Relaxed crystal structures

Mg2SiS4 (Fd-3m), relaxed in r2SCAN:
{"group": "Fd-3m", "origin": 2, "cell": {"a": 10.168}, "sites": [["Si", "8a", 0.125, 0.125, 0.125], ["Mg", "16d", 0.5, 0.5, 0.5], ["S", "32e", 0.2477, 0.2477, 0.2477]]}

Ba2O(CO3) (Fmm2), relaxed in r2SCAN:
{"group": "Fmm2", "cell": {"a": 5.48, "b": 5.565, "c": 15.539}, "sites": [["Ba", "4a", 0, 0, 0.594], ["Ba", "4a", 0, 0, 0.3066], ["C", "4a", 0, 0, -0.0145], ["O", "4a", 0, 0, 0.0727], ["O", "4a", 0, 0, 0.7491], ["O", "8d", 0.2045, 0, 0.9482]]}

Ra2SiS4 (P21/m), relaxed in r2SCAN:
{"group": "P2_1/m", "cell": {"a": 6.783, "b": 6.881, "c": 9.229, "beta": 108.77}, "sites": [["Ra", "2e", 0.2094, 0.25, 0.037], ["Ra", "2e", 0.299, 0.25, 0.5789], ["Si", "2e", 0.806, 0.25, 0.2185], ["S", "2e", 0.5953, 0.25, 0.3476], ["S", "2e", 0.6617, 0.25, 0.9746], ["S", "4f", -0.0031, 0.5033, 0.7226]]}
